Relaxed surfaces of ZrGeGa2 (Amm2)

Miller indices refer to the conventional cell with roughly a = 3.9 Å, b = 3.9 Å, c = 38.0 Å. A slab's termination, or an adsorbate's site, needn't be the most stable one. Unless it was free, the lattice is the bulk crystal's, which may come from another functional.

A (001) slab (8 Ga, 4 Ge and 4 Zr atoms), relaxed in r2SCAN with the first 8 atoms held:
16
Lattice="3.8499 0 0 0 3.8827 0 0 0 31.5723" pbc="T T F"
Ge 0 0 12.222
Zr 1.925 1.941 12.707
Ga 1.925 0 14.96
Ga 0 1.941 14.966
Ga 1.925 1.941 17.075
Zr 0 0 17.292
Ga 1.925 0 19.505
Ga 0 1.941 19.513
Ge 1.925 1.941 7.494
Ga 0 0 7.619
Zr 0 1.941 9.74
Ge 1.925 0 10.336
Ga 0 0 21.639
Zr 1.925 1.941 21.854
Ga 1.925 0 23.975
Ge 0 1.941 24.088

A (117) slab (40 Ga, 20 Ge and 20 Zr atoms), relaxed in r2SCAN with the first 23 atoms held:
80
Lattice="5.4679 0 0 1.2858 21.2506 0 0 0 25.9643" pbc="T T F"
Zr 1.448 13.917 10.973
Ga 1.471 8.037 11.07
Ge 4.205 8.136 11.12
Ge 2.827 11.214 11.141
Ge 4.228 4.568 12.382
Ga 1.494 4.661 12.429
Ga 0.139 1.791 12.513
Zr 2.873 2.119 12.678
Ga 2.803 20.61 12.817
Ga 5.537 20.603 12.814
Ga 1.448 17.818 12.94
Zr 4.182 18.012 13.038
Ge 1.471 12.254 13.196
Ga 2.827 15.314 13.208
Ga 5.561 15.319 13.211
Zr 2.85 9.359 13.267
Zr 4.205 12.686 13.414
Ga 4.228 6.806 13.511
Ge 1.494 6.905 13.561
Ge 5.584 9.984 13.582
Ge 1.518 3.337 14.823
Ga 4.252 3.431 14.87
Ga 2.896 0.56 14.954
Ga 5.594 4.298 7.211
Ge 4.164 6.947 7.478
Ga 1.398 7.106 7.652
Ga 4.149 1.981 7.823
Zr 2.841 4.591 7.807
Ga 1.556 1.963 7.878
Ga 1.39 21.047 8.01
Ge 1.46 14.678 8.144
Ga 5.411 17.862 8.34
Zr 4.123 20.515 8.259
Ga 2.664 17.526 8.438
Ga 4.106 9.225 8.631
Ge 1.482 9.433 8.615
Zr 2.733 12.005 8.623
Ge 5.491 12.565 8.554
Zr 4.182 15.113 8.621
Ga 4.201 5.915 9.929
Ge 1.45 5.751 9.95
Ga 2.868 3.028 10.075
Zr 5.593 3.352 10.194
Ga 1.542 0.62 10.408
Ga 4.195 0.606 10.421
Ga 4.161 18.992 10.499
Zr 1.442 19.28 10.455
Ga 5.591 16.559 10.709
Zr 5.537 10.602 10.776
Ge 4.204 13.479 10.796
Ga 2.862 16.519 10.854
Zr 0.169 0.852 15.21
Ga 5.56 19.375 15.247
Ga 2.8 19.373 15.257
Ga 4.186 16.699 15.408
Ge 4.23 11.079 15.589
Ga 2.84 14.138 15.622
Ga 5.573 14.129 15.627
Zr 1.453 16.742 15.587
Zr 5.662 8.17 15.705
Ga 1.534 5.581 15.944
Ge 4.259 5.724 15.94
Zr 1.494 11.468 15.929
Ge 2.878 8.831 15.99
Ga 1.614 2.238 17.31
Zr 4.193 20.806 17.465
Ge 4.279 1.879 17.582
Ga 2.9 18.101 17.679
Ga 5.473 18.158 17.674
Ga 1.459 20.351 17.676
Zr 4.226 15.53 17.833
Zr 2.889 6.973 18.011
Ga 2.967 12.907 17.986
Ga 5.503 12.907 17.991
Zr 4.305 10.17 18.08
Ga 1.495 15.141 18.124
Ga 4.376 4.332 18.21
Ge 1.588 9.663 18.268
Ge 1.541 4.572 18.377
Ge 5.627 7.645 18.582

A (119) slab (40 Ga, 20 Ge and 20 Zr atoms), relaxed in r2SCAN with the first 22 atoms held:
80
Lattice="5.4679 0 0 -1.4713 22.6137 0 0 0 25.1626" pbc="T T F"
Ge 1.518 0.987 10.724
Ga 4.252 1.075 10.781
Zr -1.309 21.135 10.754
Ga 1.518 3.091 12.088
Ge 4.252 3.184 12.148
Zr 0.139 5.655 12.121
Ge 4.228 8.54 12.363
Ge 2.873 6.242 12.502
Zr 1.494 8.947 12.626
Ga 0.116 11.581 12.705
Ga 2.85 11.586 12.708
Ga 4.205 14.1 12.709
Zr 1.471 14.282 12.827
Ga 4.182 19.34 12.848
Ga 0.093 16.889 12.888
Ga 2.827 16.882 12.884
Zr 1.448 19.647 13.048
Ge 2.803 22.114 13.018
Ga 0.07 22.202 13.075
Ga 4.275 1.604 14.382
Ge 1.541 1.697 14.442
Zr 2.896 4.168 14.415
Ge 3.58 7.064 6.994
Ge 4.257 11.654 7.647
Ge 2.877 9.414 7.704
Zr 0.106 8.983 7.79
Ga -1.283 22.381 7.882
Zr 1.502 11.902 8.139
Ga 4.158 17.813 8.123
Ga 0.046 14.401 8.19
Ga 2.742 14.586 8.18
Ga 2.73 19.999 8.24
Ga 0.132 6.185 8.306
Zr 1.424 17.268 8.343
Ga 0.136 19.989 8.29
Ga 1.424 2.446 8.518
Ge 4.233 2.351 8.453
Zr 1.435 22.598 8.516
Ga 4.123 4.535 9.744
Ge 1.544 4.639 9.777
Zr 2.803 7.208 9.819
Ge 1.508 10.052 10.131
Ge 0.098 7.849 10.289
Zr 4.191 10.446 10.326
Zr 4.196 15.814 10.349
Ga 2.853 13.1 10.407
Ga 1.452 15.569 10.448
Ga 0.127 13.048 10.467
Ga 0.109 18.388 10.627
Ga 2.778 18.374 10.641
Ga 1.436 20.796 10.571
Ge 1.51 7.1 14.613
Ge 0.136 4.825 14.748
Zr 4.243 7.449 14.991
Ga 0.132 10.13 14.971
Ga 2.863 10.12 14.968
Ga 1.477 12.731 15.035
Zr 4.209 12.711 15.214
Ga 0.095 15.411 15.176
Ga 2.83 15.412 15.155
Ga 1.473 18.026 15.295
Zr 4.192 18.013 15.314
Ga 2.908 20.714 15.387
Ge 0.083 20.544 15.519
Ga 1.681 0.241 16.632
Zr 0.143 2.779 16.579
Ge 4.292 0.309 16.685
Zr 1.562 5.923 16.986
Ge 4.303 5.393 17.1
Ge 2.873 3.347 17.226
Ga 0.252 8.646 17.195
Ga 2.784 8.651 17.186
Zr 1.528 11.272 17.303
Ga 0.209 13.826 17.433
Ga 2.77 13.911 17.435
Ga 4.26 10.836 17.548
Zr 1.522 16.53 17.561
Ga 0.281 19.065 17.634
Ga 4.26 16.007 17.755
Ge 3.355 18.462 18.094

A (115) slab (40 Ga, 20 Ge and 20 Zr atoms), relaxed in r2SCAN with the first 28 atoms held:
80
Lattice="5.4679 0 0 -1.4249 20.168 0 0 0 27.3647" pbc="T T F"
Ga 1.379 13.842 11.402
Ge 4.112 13.946 11.44
Ga 1.402 6.358 11.612
Ga 4.136 6.366 11.615
Ga 2.78 3.61 12.075
Zr 0.046 3.813 12.149
Ga 1.425 1.161 12.646
Ga 4.159 1.156 12.644
Ge 1.379 18.285 13.002
Ge 4.136 10.557 13.125
Ga 1.402 10.656 13.16
Zr 4.112 18.741 13.167
Zr 2.757 15.42 13.423
Ga 0.046 7.817 13.591
Zr 2.78 8.162 13.715
Ge 0.023 16.078 13.66
Ga 4.136 12.916 13.974
Ge 1.402 13.02 14.012
Ga 1.425 5.439 14.187
Ga 4.159 5.432 14.184
Ga 0.07 2.683 14.647
Zr 2.803 2.887 14.721
Ga 1.448 0.229 15.216
Ga 4.182 0.235 15.218
Ge 4.136 17.358 15.574
Ge 1.425 9.63 15.697
Ga 4.159 9.729 15.732
Zr 1.402 17.814 15.739
Ga 4.118 2.879 7.746
Ga 1.42 2.878 7.767
Ge 1.351 20.118 7.754
Ge 4.059 12.306 8
Ga 0.039 9.603 8.053
Ga 1.302 12.477 8.144
Zr 0.019 0.386 8.17
Ge -0.072 18.03 8.314
Zr 2.628 17.465 8.514
Zr 2.76 9.989 8.607
Ga 4.011 14.73 8.817
Ge 1.38 14.91 8.831
Ga 0.029 4.962 8.971
Ga 1.405 7.324 9.047
Ga 4.121 7.337 9
Zr 2.77 4.716 9.511
Ga 1.363 2.062 10.189
Ga 4.128 2.051 10.178
Ga 4.108 11.583 10.544
Ge 4.077 19.167 10.479
Ge 1.361 11.424 10.576
Zr 1.306 19.636 10.613
Zr -0.044 16.346 10.803
Ga 2.773 8.671 11.014
Zr 0.033 9.082 11.124
Ge 2.702 16.984 11.138
Zr 0.094 14.527 16.001
Ga 2.834 6.978 16.184
Ge 2.789 15.192 16.189
Zr 0.1 7.215 16.403
Ga 1.444 11.996 16.527
Ge 4.165 12.13 16.517
Ga 1.417 4.524 16.737
Ga 4.172 4.531 16.735
Ga 2.814 1.8 17.189
Zr 0.08 1.94 17.39
Ga 2.717 19.441 17.783
Ga 0.094 19.458 17.77
Zr 4.216 16.863 18.182
Ga 1.528 8.834 18.331
Ge 1.489 16.318 18.286
Zr 2.795 13.627 18.428
Ge 4.185 8.518 18.612
Zr 2.806 6.192 18.763
Ga 4.284 11.033 18.942
Ge 0.062 14.368 18.915
Ga 0.075 5.81 19.073
Ge 1.451 11.282 19.055
Ga 1.526 3.562 19.249
Ga 4.086 3.606 19.247
Zr 2.827 0.945 19.711
Ga -1.328 20.128 19.776

A (001) slab (8 Ga, 4 Ge and 4 Zr atoms), relaxed in RPBE with the first 8 atoms held:
16
Lattice="3.9151 0 0 0 3.9491 0 0 0 31.7346" pbc="T T F"
Ge 1.958 1.975 6.221
Ga 0 0 6.397
Zr 0 1.975 8.543
Ge 1.958 0 9.051
Ge 0 0 11.018
Zr 1.958 1.975 11.459
Ga 1.958 0 13.741
Ga 0 1.975 13.744
Ga 1.958 1.975 15.985
Zr 0 0 16.081
Ga 1.958 0 18.368
Ga 0 1.975 18.387
Ga 0 0 20.656
Zr 1.958 1.975 20.717
Ga 1.958 0 22.907
Ge 0 1.975 23.102

A (001) slab (8 Ga, 4 Ge and 4 Zr atoms), relaxed in RPBE with the first 8 atoms held:
16
Lattice="3.9151 0 0 0 3.9491 0 0 0 31.7346" pbc="T T F"
Ge 0 1.975 6.169
Ga 1.958 0 6.335
Zr 1.958 1.975 8.519
Ga 0 0 8.62
Ga 1.958 0 10.879
Ga 0 1.975 10.871
Zr 0 0 13.127
Ga 1.958 1.975 13.306
Ga 1.958 0 15.478
Ga 0 1.975 15.497
Zr 1.958 1.975 17.776
Ge 0 0 18.205
Ge 1.958 0 20.177
Zr 0 1.975 20.685
Ga 0 0 22.83
Ge 1.958 1.975 23.008

A (001) slab with H added as an adsorbate (32 Ga, 16 Ge, 1 H and 16 Zr atoms), relaxed in RPBE with the first 32 atoms held:
65
Lattice="0 7.8982 0 -7.8301 -3.9491 0 0 0 31.7346" pbc="T T F"
Ge -3.915 -1.975 6.169
Ge -3.915 1.975 6.169
Ge 0 1.975 6.169
Ge 0 5.924 6.169
Ga -5.873 0 6.335
Ga -1.958 0 6.335
Ga -5.873 3.949 6.335
Ga -1.958 3.949 6.335
Zr -5.873 -1.975 8.519
Zr -5.873 1.975 8.519
Zr -1.958 1.975 8.519
Zr -1.958 5.924 8.519
Ga -3.915 0 8.62
Ga 0 0 8.62
Ga -3.915 3.949 8.62
Ga 0 3.949 8.62
Ga -3.915 -1.975 10.871
Ga -5.873 0 10.879
Ga -1.958 0 10.879
Ga -3.915 1.975 10.871
Ga 0 1.975 10.871
Ga -5.873 3.949 10.879
Ga -1.958 3.949 10.879
Ga 0 5.924 10.871
Zr -3.915 0 13.127
Zr 0 0 13.127
Zr -3.915 3.949 13.127
Zr 0 3.949 13.127
Ga -5.873 -1.975 13.306
Ga -5.873 1.975 13.306
Ga -1.958 1.975 13.306
Ga -1.958 5.924 13.306
Ga -3.915 -1.975 15.491
Ga -5.873 0 15.482
Ga -1.953 0 15.484
Ga -3.915 1.975 15.491
Ga 0 1.976 15.5
Ga -5.877 3.949 15.484
Ga -1.957 3.949 15.482
Ga 0 5.923 15.5
Zr -5.88 -1.976 17.783
Zr -5.88 1.976 17.783
Zr -1.95 1.973 17.783
Zr -1.95 5.926 17.783
Ge -3.914 0 18.188
Ge -3.916 3.949 18.188
Ge 0 3.949 18.207
Ge 0 0 18.263
Ge -5.904 0 20.184
Ge -1.984 0 20.197
Ge -5.846 3.949 20.197
Ge -1.926 3.949 20.184
Zr -3.915 -1.975 20.614
Zr -3.915 1.975 20.614
Zr 0 1.892 20.807
Zr 0 6.006 20.807
Ga 0 3.949 22.81
Ge -5.776 -1.974 22.928
Ga -3.939 0 22.874
Ge -5.776 1.974 22.928
Ge -2.054 1.975 22.928
Ga -3.891 3.949 22.874
Ge -2.054 5.923 22.928
Ga 0 0 23.183
H 0 0 24.76

A (001) slab with H added as an adsorbate (32 Ga, 16 Ge, 1 H and 16 Zr atoms), relaxed in RPBE with the first 32 atoms held:
65
Lattice="0 7.8982 0 -7.8301 -3.9491 0 0 0 31.7346" pbc="T T F"
Ge -3.915 -1.975 6.169
Ge -3.915 1.975 6.169
Ge 0 1.975 6.169
Ge 0 5.924 6.169
Ga -5.873 0 6.335
Ga -1.958 0 6.335
Ga -5.873 3.949 6.335
Ga -1.958 3.949 6.335
Zr -5.873 -1.975 8.519
Zr -5.873 1.975 8.519
Zr -1.958 1.975 8.519
Zr -1.958 5.924 8.519
Ga -3.915 0 8.62
Ga 0 0 8.62
Ga -3.915 3.949 8.62
Ga 0 3.949 8.62
Ga -3.915 -1.975 10.871
Ga -5.873 0 10.879
Ga -1.958 0 10.879
Ga -3.915 1.975 10.871
Ga 0 1.975 10.871
Ga -5.873 3.949 10.879
Ga -1.958 3.949 10.879
Ga 0 5.924 10.871
Zr -3.915 0 13.127
Zr 0 0 13.127
Zr -3.915 3.949 13.127
Zr 0 3.949 13.127
Ga -5.873 -1.975 13.306
Ga -5.873 1.975 13.306
Ga -1.958 1.975 13.306
Ga -1.958 5.924 13.306
Ga -5.874 -0.012 15.484
Ga -1.955 -0.004 15.472
Ga -7.821 1.966 15.49
Ga -3.922 1.986 15.492
Ga -0.004 1.98 15.487
Ga -1.958 3.949 15.486
Ga -5.873 3.954 15.487
Ga -3.913 5.911 15.484
Zr -5.873 -1.976 17.773
Zr -5.869 1.973 17.799
Zr -1.958 1.979 17.773
Zr -1.953 5.919 17.767
Ge -3.933 -0.008 18.111
Ge -7.8 3.949 18.166
Ge -0.021 3.944 18.276
Ge -3.907 3.955 18.301
Ge -1.97 -0.017 19.933
Ge -5.877 -0.003 20.092
Ge -5.86 3.917 20.199
Ge -1.951 3.948 20.312
Zr -3.859 1.923 20.696
Zr -0.023 5.96 20.737
Zr -3.906 -1.934 20.849
Zr -0.005 1.924 20.821
Ga -1.69 -0.044 22.506
Ga -4.762 0.127 22.773
Ga -3.871 3.894 22.788
Ga -0.034 4.008 22.797
Ge -6.018 2.356 22.94
Ge -6.013 -2.161 22.952
Ge -1.948 2.252 23.42
Ge -1.983 5.608 23.555
H -5.992 -2.213 24.515

A (001) slab (32 Ga, 16 Ge and 16 Zr atoms), relaxed in RPBE with the first 32 atoms held:
64
Lattice="0 7.8982 0 -7.8301 -3.9491 0 0 0 31.7346" pbc="T T F"
Ge -3.915 -1.975 6.169
Ge -3.915 1.975 6.169
Ge 0 1.975 6.169
Ge 0 5.924 6.169
Ga -5.873 0 6.335
Ga -1.958 0 6.335
Ga -5.873 3.949 6.335
Ga -1.958 3.949 6.335
Zr -5.873 -1.975 8.519
Zr -5.873 1.975 8.519
Zr -1.958 1.975 8.519
Zr -1.958 5.924 8.519
Ga -3.915 0 8.62
Ga 0 0 8.62
Ga -3.915 3.949 8.62
Ga 0 3.949 8.62
Ga -3.915 -1.975 10.871
Ga -5.873 0 10.879
Ga -1.958 0 10.879
Ga -3.915 1.975 10.871
Ga 0 1.975 10.871
Ga -5.873 3.949 10.879
Ga -1.958 3.949 10.879
Ga 0 5.924 10.871
Zr -3.915 0 13.127
Zr 0 0 13.127
Zr -3.915 3.949 13.127
Zr 0 3.949 13.127
Ga -5.873 -1.975 13.306
Ga -5.873 1.975 13.306
Ga -1.958 1.975 13.306
Ga -1.958 5.924 13.306
Ga -3.915 -1.975 15.496
Ga -5.872 0 15.484
Ga -1.957 0 15.483
Ga -3.915 1.975 15.496
Ga 0 1.975 15.495
Ga -5.873 3.949 15.483
Ga -1.958 3.949 15.484
Ga 0 5.923 15.495
Zr -5.872 -1.974 17.783
Zr -5.872 1.974 17.783
Zr -1.958 1.975 17.783
Zr -1.958 5.923 17.783
Ge -3.914 0 18.219
Ge 0 0 18.218
Ge -3.916 3.949 18.219
Ge 0 3.949 18.219
Ge -5.872 0 20.197
Ge -1.957 0 20.194
Ge -5.873 3.949 20.194
Ge -1.958 3.949 20.197
Zr -3.915 -1.975 20.699
Zr -3.915 1.975 20.699
Zr 0 1.976 20.697
Zr 0 5.923 20.697
Ga 0 3.949 22.841
Ga -3.901 0 22.851
Ga 0 0 22.862
Ga -3.93 3.949 22.851
Ge -5.875 -1.971 23.03
Ge -5.875 1.971 23.03
Ge -1.955 1.978 23.03
Ge -1.955 5.92 23.03

A (001) slab with OH added as an adsorbate (32 Ga, 16 Ge, 1 H, 1 O and 16 Zr atoms), relaxed in RPBE with the first 32 atoms held:
66
Lattice="0 7.8982 0 -7.8301 -3.9491 0 0 0 31.7346" pbc="T T F"
Ge -3.915 -1.975 6.169
Ge -3.915 1.975 6.169
Ge 0 1.975 6.169
Ge 0 5.924 6.169
Ga -5.873 0 6.335
Ga -1.958 0 6.335
Ga -5.873 3.949 6.335
Ga -1.958 3.949 6.335
Zr -5.873 -1.975 8.519
Zr -5.873 1.975 8.519
Zr -1.958 1.975 8.519
Zr -1.958 5.924 8.519
Ga -3.915 0 8.62
Ga 0 0 8.62
Ga -3.915 3.949 8.62
Ga 0 3.949 8.62
Ga -3.915 -1.975 10.871
Ga -5.873 0 10.879
Ga -1.958 0 10.879
Ga -3.915 1.975 10.871
Ga 0 1.975 10.871
Ga -5.873 3.949 10.879
Ga -1.958 3.949 10.879
Ga 0 5.924 10.871
Zr -3.915 0 13.127
Zr 0 0 13.127
Zr -3.915 3.949 13.127
Zr 0 3.949 13.127
Ga -5.873 -1.975 13.306
Ga -5.873 1.975 13.306
Ga -1.958 1.975 13.306
Ga -1.958 5.924 13.306
Ga -3.915 -1.975 15.49
Ga -5.874 0 15.482
Ga -1.953 0 15.484
Ga -3.915 1.974 15.49
Ga 0 1.976 15.502
Ga -5.877 3.949 15.484
Ga -1.956 3.949 15.482
Ga 0 5.922 15.502
Zr -5.879 -1.975 17.782
Zr -5.879 1.977 17.782
Zr -1.95 1.973 17.782
Zr -1.95 5.927 17.782
Ge -3.914 0.001 18.181
Ge -3.914 3.95 18.181
Ge 0 3.95 18.23
Ge 0 0.001 18.259
Ge -5.898 0.001 20.188
Ge -1.979 0.001 20.19
Ge -5.853 3.95 20.186
Ge -1.933 3.95 20.194
Zr -3.917 -1.973 20.61
Zr -3.917 1.975 20.612
Zr -7.829 -2.04 20.809
Zr 0.001 5.99 20.809
Ga -7.819 0.001 22.836
Ge -5.757 -1.944 22.93
Ga -3.897 0 22.883
Ge -5.758 1.945 22.93
Ge -2.065 2.005 22.922
Ga -3.922 3.95 22.878
Ge -2.066 5.895 22.922
Ga -7.824 3.949 23.17
O -0.108 -0.007 25.018
H -7.049 3.94 25.41

A (001) slab with OH added as an adsorbate (32 Ga, 16 Ge, 1 H, 1 O and 16 Zr atoms), relaxed in RPBE with the first 32 atoms held:
66
Lattice="0 7.8982 0 -7.8301 -3.9491 0 0 0 31.7346" pbc="T T F"
Ge -3.915 -1.975 6.169
Ge -3.915 1.975 6.169
Ge 0 1.975 6.169
Ge 0 5.924 6.169
Ga -5.873 0 6.335
Ga -1.958 0 6.335
Ga -5.873 3.949 6.335
Ga -1.958 3.949 6.335
Zr -5.873 -1.975 8.519
Zr -5.873 1.975 8.519
Zr -1.958 1.975 8.519
Zr -1.958 5.924 8.519
Ga -3.915 0 8.62
Ga 0 0 8.62
Ga -3.915 3.949 8.62
Ga 0 3.949 8.62
Ga -3.915 -1.975 10.871
Ga -5.873 0 10.879
Ga -1.958 0 10.879
Ga -3.915 1.975 10.871
Ga 0 1.975 10.871
Ga -5.873 3.949 10.879
Ga -1.958 3.949 10.879
Ga 0 5.924 10.871
Zr -3.915 0 13.127
Zr 0 0 13.127
Zr -3.915 3.949 13.127
Zr 0 3.949 13.127
Ga -5.873 -1.975 13.306
Ga -5.873 1.975 13.306
Ga -1.958 1.975 13.306
Ga -1.958 5.924 13.306
Ga -3.919 -1.976 15.482
Ga -5.871 -0.005 15.484
Ga -1.957 -0.009 15.488
Ga -7.82 1.971 15.492
Ga -3.915 1.975 15.5
Ga -0.007 1.975 15.497
Ga -5.875 3.95 15.487
Ga -1.961 3.953 15.483
Zr -5.869 -1.977 17.783
Zr -5.877 1.979 17.792
Zr -1.961 1.977 17.775
Zr -1.952 5.919 17.765
Ge -3.913 -0.02 18.195
Ge -7.829 3.947 18.237
Ge -3.919 3.96 18.214
Ge -0.003 3.951 18.213
Ge -5.893 -0.001 20.159
Ge -1.977 -0.036 20.152
Ge -5.868 3.948 20.202
Ge -1.962 3.971 20.177
Zr -3.901 1.955 20.594
Zr -0.048 1.962 20.68
Zr -3.913 5.9 20.826
Zr 0 5.966 20.81
Ge -6.034 -1.714 22.863
Ga -3.942 0.073 22.901
Ga -0.193 0.053 22.937
Ge -2.046 1.965 22.904
Ga -3.872 3.859 22.875
Ga -0.213 3.994 22.865
Ge -5.758 2.004 22.97
Ge -2.019 5.941 23.218
O -6.807 -2.962 24.322
H -6.127 4.287 24.603
